Relaxed structures: P-6m2 MoP(0001) on Im-3m Fe(110)

5 cells of MoP(0001) on 8 of Fe(110), with [10-10] along [001]; the film is strained by +2.1% and +0.0% in the plane and −0.5% along its normal. The learned potential PET-MAD placed the film on the substrate, for up to three pairs of terminations. DFT then relaxed up to 6 Å on each side of the interface, with the rest of the substrate held and the rest of the film rigid, and the same atoms of each slab alone.

The interface (48 Fe, 20 Mo and 20 P atoms), relaxed in r2SCAN+rVV10:
88
Lattice="-3.2966 -4.6621 0 4.9449 -6.9932 0 0 0 38.4" pbc="T T F"
Fe 1.648 -8.159 7.55
Fe -1.648 -5.828 7.55
Fe 0.824 -5.828 7.55
Fe 3.297 -5.828 7.55
Fe -2.472 -3.497 7.55
Fe 0 -3.497 7.55
Fe 2.473 -3.497 7.55
Fe -0.824 -1.165 7.55
Fe 0.824 -9.324 9.569
Fe 0 -6.993 9.569
Fe 2.472 -6.993 9.569
Fe -0.824 -4.662 9.569
Fe 1.648 -4.662 9.569
Fe -1.648 -2.331 9.569
Fe 0.824 -2.331 9.569
Fe 0 0 9.569
Fe 1.648 -8.159 11.588
Fe -1.648 -5.828 11.588
Fe 0.824 -5.828 11.588
Fe 3.297 -5.828 11.588
Fe -2.472 -3.497 11.588
Fe 0 -3.497 11.588
Fe 2.472 -3.497 11.588
Fe -0.824 -1.166 11.588
Fe 0.822 -9.327 13.61
Fe 3.294 -9.326 13.607
Fe 0.002 -6.991 13.607
Fe 2.471 -6.996 13.611
Fe -3.296 -4.66 13.607
Fe -0.828 -4.668 13.598
Fe 1.647 -4.664 13.609
Fe 0.825 -2.33 13.605
Fe -0.82 -8.157 15.616
Fe 1.639 -8.16 15.622
Fe 4.12 -8.156 15.615
Fe -1.647 -5.826 15.624
Fe 0.814 -5.829 15.632
Fe 3.298 -5.834 15.623
Fe -2.472 -3.506 15.631
Fe -0.007 -3.506 15.595
Fe 3.282 -9.237 17.63
Fe 1.735 -4.646 17.636
Fe 0.775 -2.401 17.582
Fe 0.871 -9.405 17.662
Fe -0.06 -6.973 17.701
Fe 2.378 -6.978 17.662
Fe -0.806 -4.627 17.687
Fe 0.034 -0.051 17.704
Mo 0.581 -8.246 19.823
Mo 3.553 -6.851 19.826
Mo -1.993 -6.294 19.81
Mo 0.76 -5.179 19.809
Mo -1.854 -3.328 19.808
P 2.452 -8.465 21.314
P 2.721 -5.16 21.315
P 0.118 -3.312 21.262
P -0.233 -6.622 21.407
P -2.887 -4.744 21.407
Mo 0.867 -5.034 22.945
Mo -1.757 -3.177 22.944
Mo 0.547 -8.321 22.952
Mo 3.49 -6.905 22.953
Mo 1.184 -1.801 22.958
P 2.414 -8.464 24.52
P -0.225 -6.598 24.523
P 2.734 -5.194 24.521
P -2.868 -4.729 24.523
P 0.098 -3.337 24.525
Mo 0.535 -8.314 26.095
Mo 3.502 -6.915 26.095
Mo 0.865 -5.051 26.095
Mo -1.772 -3.186 26.095
Mo 1.194 -1.787 26.095
P 2.407 -8.464 27.678
P -0.23 -6.599 27.678
P 2.737 -5.2 27.678
P -2.868 -4.734 27.678
P 0.099 -3.335 27.678
Mo 0.535 -8.319 29.262
Mo 3.501 -6.92 29.262
Mo 0.864 -5.055 29.262
Mo -1.773 -3.19 29.262
Mo 1.194 -1.792 29.262
P 2.407 -8.468 30.832
P -0.23 -6.603 30.832
P 2.737 -5.204 30.832
P -2.867 -4.738 30.832
P 0.1 -3.339 30.832

The strained slab of P-6m2 MoP(0001) alone (20 Mo and 20 P atoms), relaxed in r2SCAN+rVV10:
40
Lattice="-3.2966 -4.6621 0 4.9449 -6.9932 0 0 0 24" pbc="T T F"
Mo 0.53 -8.319 6.553
Mo 3.497 -6.921 6.553
Mo 0.86 -5.056 6.553
Mo -1.777 -3.191 6.553
Mo 1.189 -1.792 6.553
P 2.41 -8.459 7.935
P -0.228 -6.594 7.935
P 2.739 -5.195 7.935
P -2.865 -4.729 7.935
P 0.102 -3.33 7.935
Mo 0.533 -8.312 9.601
Mo 3.5 -6.914 9.601
Mo 0.863 -5.049 9.601
Mo -1.774 -3.184 9.601
Mo 1.192 -1.785 9.601
P 2.404 -8.465 11.161
P -0.233 -6.6 11.161
P 2.734 -5.201 11.161
P -2.87 -4.735 11.161
P 0.096 -3.336 11.161
Mo 0.532 -8.316 12.752
Mo 3.499 -6.918 12.752
Mo 0.862 -5.053 12.752
Mo -1.776 -3.188 12.752
Mo 1.191 -1.789 12.752
P 2.404 -8.466 14.334
P -0.234 -6.601 14.334
P 2.733 -5.202 14.334
P -2.871 -4.736 14.334
P 0.096 -3.337 14.334
Mo 0.531 -8.321 15.919
Mo 3.498 -6.922 15.919
Mo 0.861 -5.058 15.919
Mo -1.776 -3.193 15.919
Mo 1.19 -1.794 15.919
P 2.404 -8.47 17.488
P -0.233 -6.605 17.488
P 2.734 -5.206 17.488
P -2.87 -4.74 17.488
P 0.096 -3.341 17.488
